Relaxed point defects in Ac5Cs5Ta6Nb4O35 (P4)

Each is one defect in a periodic cell, named by the atoms that it adds and removes. Nearby atoms may have rearranged, and its site needn't be the most stable one. Unless it was free, the lattice is the bulk crystal's, which may come from another functional.

O in place of one Ta atom (Ac10Cs10Nb8O71Ta11, charge -2, atomic moments summing to 0.9 μB), loosely relaxed in r2SCAN:
110
Lattice="-8.7653 -8.7653 0 8.7653 -8.7653 0 0 -8.7653 11.4848" pbc="T T T"
Ac 6.233 -7.879 0.043
Ac -4.349 -4.442 0.008
Ac -0.815 -2.551 0.04
Ac 0.834 -14.979 0.103
O 5.512 -10.386 0.051
Ac -6.2 -9.641 0.094
O 1.876 -16.601 1.78
O -0.943 -15.637 1.811
O -3.549 -14.843 1.826
O 3.514 -11.371 1.791
O -7.817 -10.646 1.773
O -1.709 -9.662 1.823
O 0.002 -4.432 1.829
O 2.678 -13.981 1.911
O -2.605 -12.256 1.858
O 6.152 -12.255 1.94
O 0.92 -10.48 1.892
O -4.308 -8.76 1.927
O 4.403 -8.743 1.933
O -0.872 -7.035 1.914
O 2.606 -5.267 1.902
O -0.014 -13.085 2.041
O -5.218 -11.434 2.002
O 7.064 -9.614 1.998
O 1.751 -7.889 1.992
O -3.486 -6.122 1.98
Nb 1.74 -12.272 2.344
Ta 0 -8.769 2.325
Nb 3.465 -15.813 2.391
Nb -1.76 -14.066 2.404
Nb -7.051 -12.233 2.393
Nb -3.477 -10.54 2.358
Nb 5.205 -10.532 2.363
Nb 3.5 -6.97 2.366
Nb -1.751 -5.271 2.372
O -0.584 -17.835 2.895
O -0.805 -17.931 4.138
O 1.843 -12.213 4.131
O -3.413 -10.521 4.149
O 5.197 -10.54 4.149
O -0.059 -8.808 4.112
O 3.392 -15.829 4.194
O -1.812 -14.133 4.206
O -7.143 -12.208 4.196
O 3.555 -6.957 4.157
O -1.691 -5.25 4.161
Cs 2.602 -18.42 5.749
Cs 0.844 -14.893 5.776
Cs 4.358 -13.179 5.832
Cs -4.4 -13.118 5.798
Cs -0.854 -11.376 5.834
Cs 2.614 -9.644 5.829
Cs -2.619 -7.918 5.826
Cs 0.875 -6.159 5.806
Cs -2.76 -16.572 6.04
Cs -0.88 -20.306 6.056
O -0.035 -17.561 7.334
O 6.888 -14.081 7.348
O 1.688 -12.346 7.335
O 0.126 -8.708 7.311
O 1.929 -20.954 7.406
O -3.452 -19.244 7.35
O -5.377 -15.774 7.366
O 3.591 -15.801 7.358
O -1.666 -13.935 7.367
O -3.675 -10.585 7.362
Ta -3.515 -19.272 9.148
Ta 0.007 -17.525 9.139
Ta 7.019 -14.023 9.147
Ta 1.759 -12.276 9.136
Ta -3.503 -10.512 9.14
Ta 0.019 -8.758 9.125
Ta 1.783 -21.032 9.197
Ta -5.271 -15.771 9.165
Ta 3.534 -15.781 9.153
Ta -1.741 -13.997 9.163
O -0.007 -21.842 9.336
O -1.768 -9.625 9.284
O 1.759 -16.647 9.443
O -3.497 -14.874 9.387
O 3.511 -11.391 9.406
O -2.639 -21.023 9.505
O 0.916 -19.252 9.548
O -4.342 -17.501 9.496
O -0.871 -15.775 9.501
O 7.927 -15.743 9.48
O 2.652 -14.04 9.48
O 0.888 -10.53 9.483
O -1.728 -18.413 9.59
O 4.376 -17.55 9.578
O -6.986 -16.656 9.635
O 5.272 -14.915 9.625
O -6.125 -14.011 9.573
O 0.011 -13.146 9.62
O -2.626 -12.249 9.568
O 3.538 -20.151 9.743
O -0.131 -8.821 11.232
O -1.643 -22.687 11.359
O -3.594 -19.299 11.418
O 0.095 -17.466 11.446
O 3.394 -15.811 11.438
O -5.089 -15.712 11.4
O -1.843 -14.091 11.425
O 1.89 -12.298 11.367
Ac -4.396 -21.876 11.472
O 1.612 -21.094 11.451
Ac -0.866 -20.206 11.461
Ac 2.62 -18.345 11.476
Ac -2.643 -16.643 11.476
Ac 0.891 -14.881 11.473

O in place of one Nb atom (Ac10Cs10Nb7O71Ta12, charge -1, atomic moments summing to 1.7 μB), loosely relaxed in r2SCAN:
110
Lattice="-8.7653 -8.7653 0 8.7653 -8.7653 0 0 -8.7653 11.4848" pbc="T T T"
Ac -0.945 -11.379 0.011
Ac -6.072 -9.574 0.039
Ac 2.681 -9.612 0.005
Ac -4.316 -4.462 0.036
Ac -0.834 -2.67 0.005
O -8.579 -8.68 0.062
Ac -2.743 -7.864 0.115
O 2.523 -13.769 1.52
O 7.026 -9.606 1.849
O -4.336 -8.893 1.8
O -3.41 -6.052 1.802
O 1.746 -16.607 1.917
O -0.869 -15.769 1.928
O -3.506 -14.893 1.945
O -0.037 -13.083 1.89
O -2.649 -12.284 1.902
O 6.196 -12.216 1.916
O -5.257 -11.453 1.856
O 0.89 -10.493 1.915
O 4.425 -8.734 1.896
O 1.772 -7.914 1.87
O -0.822 -7.004 1.925
O 2.62 -5.276 1.902
O 0.014 -4.37 1.942
O 3.486 -11.316 2.007
O -7.876 -10.488 1.958
O -1.716 -9.67 1.97
Ta -0.044 -17.534 2.346
Ta -0.002 -8.754 2.33
Nb -1.756 -13.997 2.373
Nb -7.021 -12.271 2.372
Nb 1.722 -12.234 2.402
Nb -3.546 -10.48 2.399
Nb 5.258 -10.519 2.36
Nb 3.504 -7.006 2.364
Nb -1.802 -5.285 2.397
O 2.878 -15.975 2.83
O 0.001 -17.508 4.134
O 2.702 -16.094 4.06
O 5.31 -10.48 4.148
O 0.046 -8.749 4.121
O -1.73 -13.994 4.162
O 1.786 -12.464 4.179
O -6.976 -12.279 4.161
O -3.599 -10.466 4.201
O 3.483 -7.026 4.15
O -1.85 -5.292 4.198
Cs -0.894 -20.172 5.777
Cs -2.627 -16.682 5.841
Cs -4.353 -13.167 5.813
Cs -0.888 -11.378 5.782
Cs 2.629 -9.616 5.832
Cs -2.621 -7.9 5.776
Cs 0.875 -6.157 5.785
Cs 2.626 -18.51 5.95
Cs 4.39 -13.139 5.872
Cs 0.756 -14.875 6.051
O 1.682 -21.037 7.309
O -3.514 -19.34 7.333
O 3.485 -15.81 7.334
O -5.189 -15.747 7.308
O -0.12 -8.833 7.341
O 0.058 -17.588 7.409
O 7.089 -14.055 7.353
O -1.803 -14.036 7.352
O 1.806 -12.201 7.36
O -3.394 -10.472 7.391
Ta 1.768 -21.052 9.09
Ta -3.49 -19.296 9.133
Ta -5.239 -15.787 9.124
Ta 3.515 -15.777 9.136
Ta -1.741 -14.033 9.15
Ta 7.038 -14.035 9.146
Ta 0.002 -8.778 9.121
Ta 0.002 -17.545 9.203
Ta 1.77 -12.252 9.156
Ta -3.48 -10.521 9.183
O 3.505 -20.142 9.439
O -7.032 -16.645 9.359
O 0.025 -13.149 9.438
O -2.608 -21.063 9.483
O -1.732 -18.436 9.496
O -4.359 -17.55 9.467
O 4.41 -17.521 9.538
O -0.836 -15.779 9.514
O 5.271 -14.908 9.472
O -6.113 -13.994 9.484
O 2.64 -14.026 9.503
O -2.599 -12.266 9.538
O 0.032 -21.93 9.574
O 0.907 -19.322 9.632
O 1.781 -16.676 9.577
O 7.885 -15.809 9.561
O -3.479 -14.902 9.566
O 3.526 -11.401 9.58
O 0.877 -10.507 9.555
O -1.727 -9.638 9.683
O -5.327 -15.842 11.228
O -1.801 -22.81 11.43
O -3.414 -19.336 11.38
O 3.563 -15.765 11.427
O -1.637 -13.962 11.396
O 1.696 -12.309 11.425
Ac 0.931 -23.709 11.455
Ac -4.379 -21.907 11.483
O 1.813 -20.996 11.453
O 5.18 -19.32 11.451
O -0.033 -17.545 11.472
Ac 6.122 -16.603 11.48
Ac 0.86 -14.878 11.482

O in place of one Nb atom (Ac10Cs10Nb7O71Ta12, charge -3, atomic moments summing to 1.7 μB), loosely relaxed in r2SCAN:
110
Lattice="-8.7653 -8.7653 0 8.7653 -8.7653 0 0 -8.7653 11.4848" pbc="T T T"
Ac 0.984 -14.935 0.121
Ac 4.334 -13.242 0.103
Ac -6.133 -9.534 0.099
Ac -2.695 -7.886 0.078
O -4.307 -8.906 1.717
O -5.282 -11.441 1.823
O 0.895 -10.514 1.839
O 7 -9.625 1.809
O 1.764 -7.919 1.812
O -3.384 -6.099 1.754
O 1.636 -16.722 1.861
O -0.927 -15.788 1.898
O 2.577 -13.914 1.865
O -0.036 -13.115 1.855
O -2.665 -12.301 1.913
O 6.174 -12.253 1.901
O -7.959 -10.549 1.921
O 4.399 -8.752 1.883
O -0.824 -7.038 1.929
O 2.614 -5.28 1.872
O -3.523 -14.898 1.957
O 3.505 -11.342 1.984
O -1.708 -9.702 1.986
O 0.009 -4.42 1.958
Nb 5.288 -10.517 2.343
Ta 0.019 -8.804 2.305
Nb 3.494 -7.022 2.33
Nb 1.723 -3.516 2.341
Ta 0.02 -17.506 2.355
Nb -1.759 -14.008 2.358
Nb 1.781 -12.319 2.408
Nb -3.545 -10.489 2.36
Nb -1.804 -5.315 2.386
O 3.617 -16.017 3.396
O -6.968 -12.277 4.135
O 5.329 -10.484 4.137
O 0.092 -8.784 4.101
O 3.443 -7.037 4.12
O 0.002 -17.511 4.16
O -1.724 -14.004 4.152
O 1.726 -12.337 4.211
O -3.638 -10.439 4.166
O -1.891 -5.327 4.19
O 3.333 -15.438 4.439
Cs -0.867 -20.147 5.789
Cs -2.628 -16.67 5.8
Cs -4.405 -13.143 5.845
Cs -0.886 -11.368 5.781
Cs 2.612 -9.622 5.824
Cs -2.598 -7.909 5.826
Cs 0.872 -6.169 5.821
Cs 2.581 -18.448 5.865
Cs 0.748 -14.837 6.002
Cs 4.429 -13.043 5.992
O 1.632 -21.022 7.337
O -5.163 -15.798 7.308
O 3.442 -15.818 7.342
O -1.855 -14.038 7.347
O 7.116 -14.044 7.344
O -3.436 -10.499 7.348
O -3.563 -19.267 7.36
O 0.052 -17.529 7.361
O 1.824 -12.204 7.361
O -0.117 -8.818 7.351
Ta 1.745 -21.048 9.141
Ta -5.256 -15.784 9.127
Ta 3.503 -15.785 9.148
Ta 7.039 -14.035 9.144
Ta -3.509 -10.536 9.147
Ta -3.511 -19.284 9.167
Ta -0.01 -17.535 9.158
Ta -1.771 -14.03 9.152
Ta 1.753 -12.25 9.161
Ta -0.012 -8.77 9.152
O -2.607 -21.049 9.432
O 3.466 -20.092 9.391
O -7.04 -16.639 9.369
O 5.247 -14.882 9.419
O -6.088 -13.992 9.402
O -0.01 -13.123 9.384
O -1.763 -18.385 9.453
O 4.412 -17.518 9.514
O -0.829 -15.758 9.487
O 7.846 -15.807 9.541
O 2.604 -14.04 9.51
O -2.665 -12.289 9.534
O 0.881 -10.51 9.531
O 0.011 -21.942 9.601
O 0.837 -19.291 9.553
O -4.403 -17.557 9.564
O 1.767 -16.687 9.597
O -3.479 -14.942 9.589
O 3.519 -11.426 9.598
O -1.761 -9.676 9.597
O -5.383 -15.761 11.234
O -1.867 -22.804 11.415
O 1.852 -21.005 11.363
O -3.359 -19.374 11.37
O 5.161 -19.324 11.421
O -0.095 -17.544 11.449
O 3.589 -15.742 11.405
O -1.611 -13.982 11.374
O 1.644 -12.33 11.413
O 0.027 -8.755 11.393
Ac -0.884 -20.175 11.479
Ac 2.658 -18.472 11.465
Ac 6.145 -16.638 11.465
Ac 0.845 -14.887 11.467
Ac 4.393 -13.144 11.467
Ac -0.88 -11.422 11.477

O in place of one Nb atom (Ac10Cs10Nb7O71Ta12, charge -2, atomic moments summing to 0.9 μB), loosely relaxed in r2SCAN:
110
Lattice="-8.7653 -8.7653 0 8.7653 -8.7653 0 0 -8.7653 11.4848" pbc="T T T"
Ac 0.976 -14.891 0.04
Ac -6.069 -9.57 0.04
Ac -0.85 -2.691 0.009
Ac 4.346 -13.226 0.101
O -8.533 -8.64 0.081
Ac -2.706 -7.885 0.095
O 2.566 -13.882 1.796
O -0.037 -13.096 1.83
O -5.256 -11.448 1.838
O 7.029 -9.614 1.808
O -4.315 -8.895 1.779
O 1.78 -7.919 1.832
O -3.387 -6.083 1.791
O -0.859 -15.766 1.947
O -2.646 -12.28 1.89
O 6.188 -12.231 1.922
O -7.884 -10.499 1.944
O 0.895 -10.502 1.872
O 4.428 -8.736 1.876
O -0.804 -7.02 1.917
O 2.626 -5.276 1.907
O 1.78 -16.638 1.968
O -3.502 -14.896 1.969
O 3.497 -11.333 2.021
O -1.707 -9.674 1.987
O 0.023 -4.374 1.963
Ta -0.049 -17.541 2.335
Nb 5.255 -10.522 2.344
Ta 0.025 -8.789 2.321
Nb -1.752 -13.987 2.362
Nb -7.014 -12.272 2.371
Nb 1.754 -12.309 2.399
Nb -3.536 -10.481 2.388
Nb 3.501 -7.016 2.352
Nb -1.789 -5.305 2.39
O 2.913 -16.077 2.883
O -0.048 -17.552 4.123
O 2.709 -16.193 4.12
O 5.331 -10.457 4.132
O 0.086 -8.762 4.113
O 3.463 -7.048 4.138
O -1.716 -13.965 4.153
O 1.719 -12.381 4.2
O -6.955 -12.268 4.161
O -3.621 -10.462 4.192
O -1.851 -5.316 4.193
Cs -2.645 -7.911 5.735
Cs -0.89 -20.185 5.801
Cs -2.628 -16.667 5.82
Cs -4.371 -13.157 5.844
Cs 4.365 -13.139 5.797
Cs -0.886 -11.352 5.76
Cs 2.638 -9.632 5.831
Cs 0.872 -6.17 5.816
Cs 2.611 -18.543 6.041
Cs 0.752 -14.828 6.018
O 1.644 -21.092 7.348
O -3.545 -19.358 7.337
O 3.477 -15.812 7.331
O -5.157 -15.729 7.309
O 0.03 -17.487 7.354
O -1.841 -14.037 7.367
O 7.098 -14.049 7.357
O 1.818 -12.175 7.365
O -3.335 -10.439 7.401
O -0.152 -8.832 7.359
Ta 1.762 -21.036 9.148
Ta -3.495 -19.291 9.139
Ta -5.241 -15.773 9.126
Ta 3.514 -15.773 9.138
Ta 0.003 -8.762 9.136
Ta -0.009 -17.52 9.151
Ta -1.76 -14.022 9.167
Ta 7.043 -14.031 9.152
Ta 1.765 -12.244 9.161
Ta -3.474 -10.515 9.193
O 3.508 -20.103 9.349
O -7.026 -16.647 9.318
O -1.742 -18.41 9.439
O 5.271 -14.901 9.443
O 0.017 -13.135 9.411
O -2.607 -21.057 9.489
O 0.874 -19.267 9.496
O -4.366 -17.543 9.472
O 4.417 -17.508 9.545
O -0.844 -15.757 9.523
O -6.106 -13.997 9.49
O 2.64 -14.017 9.486
O 0.014 -21.924 9.617
O 1.772 -16.657 9.576
O 7.89 -15.799 9.576
O -3.483 -14.899 9.614
O -2.606 -12.259 9.556
O 3.518 -11.392 9.603
O 0.874 -10.498 9.575
O -1.72 -9.629 9.734
O -5.363 -15.837 11.234
O -1.847 -22.831 11.435
O 1.847 -20.928 11.358
O -3.391 -19.312 11.37
O 5.144 -19.346 11.447
O -0.058 -17.556 11.445
O 3.586 -15.714 11.414
O -1.606 -13.959 11.403
O 1.679 -12.33 11.423
Ac -4.371 -21.897 11.475
Ac -0.889 -20.134 11.473
Ac 2.647 -18.45 11.46
Ac 6.119 -16.592 11.476
Ac 0.871 -14.888 11.476

Cs in place of one O atom (Ac10Cs11Nb8O69Ta12, charge +3), loosely relaxed in r2SCAN:
110
Lattice="-8.7653 -8.7653 0 8.7653 -8.7653 0 0 -8.7653 11.4848" pbc="T T T"
Ac -4.383 -13.148 0.006
Ac 4.382 -13.148 0.005
Ta 0 -17.529 1.711
O -3.509 -14.907 1.906
O 2.621 -14.02 1.907
O -0.005 -13.149 1.911
O -2.633 -12.275 1.946
O 6.143 -12.274 1.906
O -5.257 -11.385 1.906
O 3.511 -11.396 1.946
O -7.905 -10.476 1.95
O 0.872 -10.508 1.915
O -1.744 -9.636 1.915
O -4.387 -8.759 1.913
O 4.387 -8.769 1.913
O 1.744 -7.891 1.914
O -0.872 -7.021 1.915
O -3.512 -6.132 1.946
O 2.632 -5.253 1.946
O 0.004 -4.376 1.911
O 1.711 -16.669 1.951
O -0.86 -15.818 1.952
O 7.054 -9.625 1.95
Ta 0.001 -8.764 2.348
Nb 3.504 -15.767 2.372
Nb -1.761 -14.024 2.371
Nb -7.004 -12.268 2.371
Nb 1.739 -12.263 2.386
Nb -3.499 -10.502 2.385
Nb 5.261 -10.526 2.371
Nb 3.499 -7.026 2.385
Nb -1.738 -5.266 2.385
O 0.001 -8.763 4.126
O 3.384 -15.824 4.152
O -1.705 -14.142 4.152
O 1.738 -12.279 4.168
O -7.062 -12.147 4.152
O -3.515 -10.5 4.167
O 5.382 -10.468 4.151
O 3.514 -7.025 4.167
O -1.736 -5.248 4.167
Cs 0.006 -17.537 4.682
Cs -0.944 -11.326 5.746
Cs 2.56 -9.71 5.75
Cs -2.559 -7.822 5.749
Cs -4.381 -13.15 5.768
Cs 4.384 -13.149 5.768
Cs 0.945 -6.204 5.751
Cs -0.941 -20.559 6.136
Cs 3.029 -18.472 6.133
Cs -3.023 -16.592 6.126
Cs 0.937 -14.51 6.128
O 1.801 -21.028 7.342
O -3.496 -19.332 7.343
O 0 -17.536 7.332
O 3.494 -15.734 7.343
O -1.8 -14.039 7.343
O 0 -8.77 7.278
O -5.376 -15.74 7.385
O 6.971 -14.144 7.385
O 1.792 -12.156 7.386
O -3.386 -10.56 7.386
Ta 0 -8.767 9.048
Ta 1.775 -21.018 9.129
Ta -3.486 -19.306 9.129
Ta 0 -17.532 9.146
Ta 3.486 -15.758 9.129
Ta -1.774 -14.046 9.129
Ta -5.292 -15.778 9.172
Ta 7.011 -14.058 9.172
Ta 1.754 -12.24 9.172
Ta -3.472 -10.52 9.173
O 0.005 -21.907 9.495
O -2.612 -21.049 9.54
O 3.519 -20.145 9.539
O 0.881 -19.277 9.522
O -1.745 -18.412 9.522
O -4.376 -17.537 9.498
O 4.377 -17.526 9.497
O 1.745 -16.652 9.522
O -0.88 -15.787 9.521
O -3.518 -14.92 9.541
O 2.613 -14.014 9.54
O -0.005 -13.157 9.498
O -7.041 -16.661 9.564
O 7.895 -15.808 9.564
O 5.241 -14.899 9.568
O -6.133 -14.007 9.566
O -2.632 -12.291 9.567
O 3.525 -11.4 9.568
O 0.871 -10.49 9.565
O -1.723 -9.637 9.567
Ac 0.916 -23.501 11.419
O 1.745 -21.03 11.444
O -3.499 -19.275 11.445
Ac -5.971 -18.447 11.42
O 0 -17.531 11.438
Ac 5.971 -16.614 11.42
O 3.499 -15.787 11.445
O -1.744 -14.033 11.445
Ac -0.916 -11.56 11.42
O 0.001 -8.763 11.388
O -1.734 -22.817 11.454
Ac -0.889 -20.147 11.474
O 5.287 -19.265 11.454
Ac 2.617 -18.42 11.474
Ac -2.616 -16.642 11.475
O -5.288 -15.796 11.454
Ac 0.889 -14.914 11.474
O 1.734 -12.243 11.454

Cs in place of one Ac atom (Ac9Cs11Nb8O70Ta12, charge -2), loosely relaxed in r2SCAN:
110
Lattice="-8.7653 -8.7653 0 8.7653 -8.7653 0 0 -8.7653 11.4848" pbc="T T T"
Cs 4.382 -13.149 0.015
O 1.747 -16.702 1.922
O -0.843 -15.766 1.922
O -3.504 -14.888 1.893
O -0.032 -13.113 1.928
O -2.642 -12.271 1.892
O -5.26 -11.411 1.895
O -7.923 -10.531 1.918
O 0.827 -10.515 1.924
O -1.765 -9.608 1.918
O 7.016 -9.593 1.932
O -4.42 -8.802 1.933
O 4.418 -8.733 1.925
O 1.765 -7.924 1.92
O -0.829 -7.018 1.923
O 2.641 -5.262 1.898
O 0.033 -4.419 1.929
O 2.512 -14.078 2.04
O 6.252 -12.22 2.042
O 3.451 -11.277 2.035
O -3.45 -6.257 2.043
Ta 0.001 -17.531 2.332
Ta 0 -8.766 2.332
Nb 3.494 -15.779 2.375
Nb -1.748 -14.022 2.352
Nb -7.017 -12.273 2.351
Nb 1.752 -12.259 2.376
Nb -3.507 -10.514 2.352
Nb 5.271 -10.517 2.374
Nb 3.509 -7.017 2.351
Nb -1.75 -5.271 2.378
O 0.005 -17.529 4.125
O -1.778 -14.017 4.144
O -6.987 -12.27 4.144
O -3.506 -10.548 4.145
O -0.001 -8.765 4.124
O 3.512 -6.987 4.143
O 3.481 -15.838 4.165
O 1.697 -12.245 4.166
O 5.278 -10.459 4.164
O -1.692 -5.284 4.168
Cs -0.866 -20.148 5.785
Cs 2.623 -18.404 5.833
Cs -2.622 -16.661 5.831
Cs 0.869 -14.916 5.784
Cs -4.384 -13.15 5.832
Cs 4.381 -13.151 5.846
Cs -0.87 -11.389 5.835
Cs 2.618 -9.633 5.781
Cs -2.616 -7.901 5.783
Cs 0.873 -6.144 5.836
O 1.712 -21.021 7.341
O -0.003 -17.533 7.345
O -5.282 -15.825 7.342
O -1.713 -14.052 7.34
O -3.486 -10.474 7.338
O 0.005 -8.769 7.347
O -3.502 -19.308 7.352
O 3.505 -15.762 7.351
O 6.986 -14.036 7.35
O 1.775 -12.267 7.35
Ta 1.757 -21.035 9.138
Ta -3.512 -19.282 9.149
Ta 0 -17.533 9.139
Ta -5.264 -15.777 9.138
Ta 3.512 -15.785 9.149
Ta -1.757 -14.032 9.137
Ta 7.016 -14.021 9.148
Ta 1.749 -12.279 9.148
Ta -3.502 -10.523 9.135
Ta 0.001 -8.768 9.141
O 3.46 -20.059 9.429
O -3.459 -15.006 9.433
O -6.238 -14.075 9.433
O -2.527 -12.226 9.428
O -0.029 -21.884 9.5
O -2.644 -21.04 9.539
O 0.841 -19.283 9.517
O -1.768 -18.386 9.534
O -4.413 -17.561 9.506
O 4.414 -17.504 9.509
O -7.012 -16.695 9.527
O 1.769 -16.682 9.53
O -0.84 -15.782 9.522
O 7.917 -15.764 9.53
O 5.26 -14.892 9.543
O 2.644 -14.026 9.535
O 0.029 -13.182 9.501
O 3.507 -11.41 9.541
O 0.852 -10.537 9.535
O -1.751 -9.607 9.517
O -1.732 -22.783 11.436
O 1.601 -20.988 11.43
O -3.517 -19.269 11.437
O 5.317 -19.138 11.437
O -5.304 -15.931 11.442
O 3.512 -15.792 11.437
O -1.603 -14.074 11.433
O 1.738 -12.288 11.437
Ac 0.917 -23.636 11.475
Ac -0.87 -20.159 11.471
Ac -6.14 -18.402 11.475
Ac 2.66 -18.447 11.472
O 0.005 -17.534 11.465
Ac 6.138 -16.664 11.474
Ac -2.66 -16.615 11.476
Ac 0.869 -14.905 11.471
Ac 4.383 -13.151 11.479
Ac -0.917 -11.426 11.476
O -0.006 -8.765 11.466

Cs in place of one Ac atom (Ac9Cs11Nb8O70Ta12, charge -1, atomic moments summing to 0.9 μB), loosely relaxed in r2SCAN:
110
Lattice="-8.7653 -8.7653 0 8.7653 -8.7653 0 0 -8.7653 11.4848" pbc="T T T"
Cs 4.384 -13.149 0.014
O 1.752 -16.698 1.905
O -0.844 -15.764 1.921
O -3.5 -14.889 1.889
O -0.033 -13.111 1.923
O -2.642 -12.268 1.883
O -5.265 -11.408 1.891
O -7.921 -10.532 1.915
O 0.83 -10.515 1.916
O -1.765 -9.607 1.914
O 7.013 -9.598 1.911
O -4.427 -8.792 1.91
O 4.426 -8.742 1.903
O 1.765 -7.924 1.916
O -0.83 -7.018 1.914
O 2.642 -5.265 1.889
O 0.032 -4.419 1.922
O 2.515 -14.08 2.045
O 6.249 -12.218 2.047
O 3.458 -11.279 2.046
O -3.457 -6.254 2.054
Ta 0.001 -17.53 2.332
Nb -3.51 -10.51 2.349
Ta 0.001 -8.766 2.336
Nb 3.511 -7.021 2.349
Nb 3.493 -15.779 2.41
Nb -1.749 -14.018 2.363
Nb -7.016 -12.277 2.363
Nb 1.752 -12.259 2.386
Nb 5.273 -10.518 2.408
Nb -1.75 -5.272 2.387
O 0.004 -17.53 4.12
O -3.513 -10.537 4.137
O -0.001 -8.764 4.125
O 3.518 -6.995 4.137
O 3.475 -15.843 4.192
O -1.78 -14.012 4.151
O -6.988 -12.276 4.151
O 1.691 -12.244 4.171
O 5.286 -10.453 4.19
O -1.686 -5.285 4.172
Cs -0.866 -20.146 5.796
Cs 2.615 -18.411 5.836
Cs -2.615 -16.655 5.836
Cs 0.866 -14.918 5.795
Cs -4.383 -13.148 5.816
Cs -0.869 -11.387 5.827
Cs 2.611 -9.637 5.781
Cs -2.609 -7.895 5.783
Cs 0.87 -6.147 5.829
Cs 4.382 -13.151 5.857
O 1.706 -21.02 7.335
O -0.002 -17.534 7.347
O -5.287 -15.83 7.314
O -1.705 -14.053 7.334
O 6.986 -14.03 7.344
O 1.775 -12.272 7.345
O -3.481 -10.469 7.309
O -3.507 -19.3 7.358
O 3.51 -15.772 7.359
O 0.004 -8.77 7.354
Ta 1.757 -21.034 9.125
Ta 0 -17.533 9.138
Ta -5.264 -15.774 9.099
Ta -1.756 -14.031 9.125
Ta 7.016 -14.019 9.136
Ta 1.75 -12.283 9.136
Ta -3.5 -10.527 9.095
Ta 0.001 -8.768 9.144
Ta -3.515 -19.278 9.151
Ta 3.515 -15.788 9.151
O 3.465 -20.061 9.418
O -3.464 -15.004 9.42
O -6.236 -14.076 9.425
O -2.529 -12.225 9.421
O -0.029 -21.884 9.507
O 0.842 -19.285 9.528
O -1.769 -18.385 9.539
O -4.42 -17.552 9.527
O 4.422 -17.514 9.531
O -7.007 -16.691 9.543
O 1.77 -16.683 9.536
O -0.842 -15.781 9.532
O 7.914 -15.762 9.532
O 5.263 -14.893 9.548
O 2.644 -14.028 9.547
O 0.03 -13.184 9.509
O 3.503 -11.409 9.546
O 0.853 -10.538 9.537
O -1.757 -9.61 9.536
O -2.643 -21.038 9.552
O -1.735 -22.797 11.438
O 1.618 -20.995 11.431
O -3.517 -19.263 11.438
O 5.296 -19.192 11.434
O -5.289 -15.874 11.438
O 3.513 -15.8 11.439
O -1.618 -14.07 11.434
O 1.739 -12.271 11.439
Ac 0.896 -23.628 11.474
Ac -0.866 -20.155 11.472
Ac -6.147 -18.427 11.473
Ac 2.638 -18.449 11.473
O 0.002 -17.533 11.465
Ac -2.643 -16.615 11.475
Ac 6.153 -16.635 11.473
Ac 0.871 -14.907 11.472
Ac 4.38 -13.151 11.477
Ac -0.9 -11.436 11.473
O -0.004 -8.767 11.466

Ac in place of one O atom (Ac11Cs10Nb8O69Ta12, charge +5), loosely relaxed in r2SCAN:
110
Lattice="-8.7653 -8.7653 0 8.7653 -8.7653 0 0 -8.7653 11.4848" pbc="T T T"
O -1.818 -14.093 0.028
O 1.863 -12.265 0.038
O -5.572 -7.194 0.233
O -8.352 -8.604 0.279
O -0.054 -13.089 1.834
O -5.26 -11.357 1.842
O -2.732 -12.319 1.913
O 6.266 -12.207 1.899
O -7.92 -10.576 1.901
O 0.937 -10.434 1.914
O -1.719 -9.702 1.946
O 6.926 -9.543 1.881
O 4.257 -8.854 1.917
O -4.378 -8.763 1.921
O 1.686 -7.829 1.857
O -0.971 -7.038 1.914
O -3.499 -5.97 1.864
O 2.737 -5.251 1.898
O 0.102 -4.452 1.943
O -0.583 -15.71 1.974
O -3.458 -15.093 1.975
O 2.322 -14.245 1.975
O 3.575 -11.618 2.032
Ta -0.113 -17.667 2.135
Nb -1.859 -14.019 2.209
Nb 1.702 -12.174 2.21
Nb -5.061 -6.941 2.177
Nb -6.929 -12.291 2.391
Nb 5.198 -10.558 2.382
Nb -3.499 -10.512 2.379
Ta -0.033 -8.714 2.358
Nb 3.451 -7.059 2.397
Nb -1.645 -5.193 2.387
O 0.519 -17.299 3.831
O 3.161 -15.871 3.934
Ac 0.86 -14.877 3.925
O -1.524 -14.095 4.023
O 1.619 -12.491 4.025
O 0.012 -8.723 4.128
O -6.923 -12.267 4.161
O -3.529 -10.541 4.151
O 5.303 -10.506 4.152
O 3.436 -7.055 4.166
O -1.744 -5.227 4.157
Cs 2.586 -9.666 5.734
Cs -2.64 -7.871 5.727
Cs -0.831 -20.168 5.788
Cs 2.691 -18.44 5.819
Cs -2.674 -16.699 5.78
Cs -4.367 -13.142 5.781
Cs 4.422 -13.102 5.823
Cs -0.919 -11.368 5.753
Cs 0.878 -6.148 5.768
Cs 0.813 -14.872 7.107
O 1.73 -21.08 7.321
O -3.522 -19.281 7.316
O 0.004 -17.621 7.337
O -5.169 -15.75 7.297
O 3.556 -15.788 7.308
O 7.056 -14.043 7.323
O 1.771 -12.149 7.348
O -0.101 -8.814 7.288
O -1.955 -14.089 7.399
O -3.37 -10.471 7.352
Ta -0.008 -8.76 9.042
Ta 1.776 -21.05 9.087
Ta -3.5 -19.293 9.093
Ta 0.004 -17.596 9.125
Ta -5.27 -15.797 9.052
Ta 3.542 -15.775 9.096
Ta 7.023 -14.029 9.091
Ta 1.744 -12.223 9.135
Ta -3.474 -10.503 9.123
Ta -1.83 -14.052 9.182
O 3.513 -20.143 9.442
O -7.029 -16.638 9.41
O 2.6 -14.033 9.433
O -0.03 -13.147 9.403
O -2.615 -21.05 9.508
O -1.757 -18.418 9.493
O -4.392 -17.52 9.543
O 4.416 -17.522 9.511
O 1.761 -16.668 9.482
O -0.867 -15.797 9.479
O 5.268 -14.885 9.499
O 3.522 -11.404 9.539
O 0.007 -21.921 9.564
O 0.88 -19.326 9.567
O 7.872 -15.816 9.576
O -6.103 -14.036 9.559
O -2.653 -12.276 9.561
O 0.869 -10.471 9.591
O -3.562 -14.942 9.72
O -1.702 -9.644 9.693
Ac 0.848 -23.599 11.361
Ac 4.407 -21.784 11.41
Ac -0.936 -20.13 11.431
O -3.438 -19.272 11.422
Ac -6.044 -18.505 11.396
Ac 2.626 -18.36 11.406
O -0.055 -17.544 11.43
Ac -2.526 -16.722 11.415
Ac 5.993 -16.645 11.41
O 3.543 -15.778 11.394
Ac 0.9 -14.896 11.43
O -1.654 -13.99 11.425
Ac 4.335 -13.153 11.41
O 1.724 -12.334 11.381
Ac -0.857 -11.53 11.412
O 5.156 -19.318 11.457
